Relaxed crystal structures

LaTa2N4 (Pnma), relaxed in r2SCAN:
{"group": "Pnma", "cell": {"a": 9.842, "b": 3.148, "c": 11.317}, "sites": [["La", "4c", 0.7549, 0.25, 0.6551], ["Ta", "4c", 0.4235, 0.25, 0.1035], ["Ta", "4c", 0.4297, 0.25, 0.6058], ["N", "4c", 0.2088, 0.25, 0.1502], ["N", "4c", 0.1137, 0.25, 0.4771], ["N", "4c", 0.5239, 0.25, 0.7812], ["N", "4c", 0.4245, 0.25, 0.4269]]}
